Relaxed surfaces of TbGeSe3 (P21/c)

Miller indices refer to the conventional cell with roughly a = 6.8 Å, b = 7.7 Å, c = 11.4 Å, beta = 124.5°. A slab's termination, or an adsorbate's site, needn't be the most stable one. Unless it was free, the lattice is the bulk crystal's, which may come from another functional.

A (001) slab (8 Ge, 24 Se and 8 Tb atoms), relaxed in r2SCAN+D4:
40
Lattice="6.7894 0 0 0 7.4604 0 0 0 33.7454" pbc="T T F"
Ge 3.673 6.854 7.601
Se 1.896 0.983 7.835
Se 2.526 4.743 7.906
Se 6.079 3.875 9.181
Se 5.083 0.18 9.379
Tb 0.885 6.397 9.643
Tb 3.522 2.613 9.709
Ge 6.717 2.891 11.199
Se 1.549 1.183 11.367
Se 2.96 5.118 11.426
Se 4.904 2.2 12.535
Ge 1.054 4.439 12.607
Se 6.206 6.141 12.551
Tb 0.198 0.871 14.306
Tb 4.274 4.634 14.271
Se 2.865 7.206 14.273
Se 1.637 3.437 14.629
Se 5.176 2.474 16.049
Se 6.382 5.968 16.027
Ge 3.52 0.812 16.255
Ge 4.687 6.648 17.49
Se 1.825 1.492 17.718
Se 3.031 4.986 17.697
Se 6.571 4.024 19.116
Tb 1.219 6.59 19.439
Se 5.342 0.255 19.473
Tb 3.933 2.826 19.475
Ge 0.364 3.022 21.138
Se 2.002 1.319 21.194
Se 3.304 5.26 21.211
Se 5.247 2.342 22.32
Se 6.658 6.278 22.379
Ge 1.49 4.569 22.546
Tb 4.685 4.848 24.036
Tb 0.532 1.063 24.102
Se 3.124 7.28 24.367
Se 2.128 3.585 24.565
Se 5.681 2.718 25.84
Se 6.312 6.478 25.91
Ge 4.534 0.607 26.144
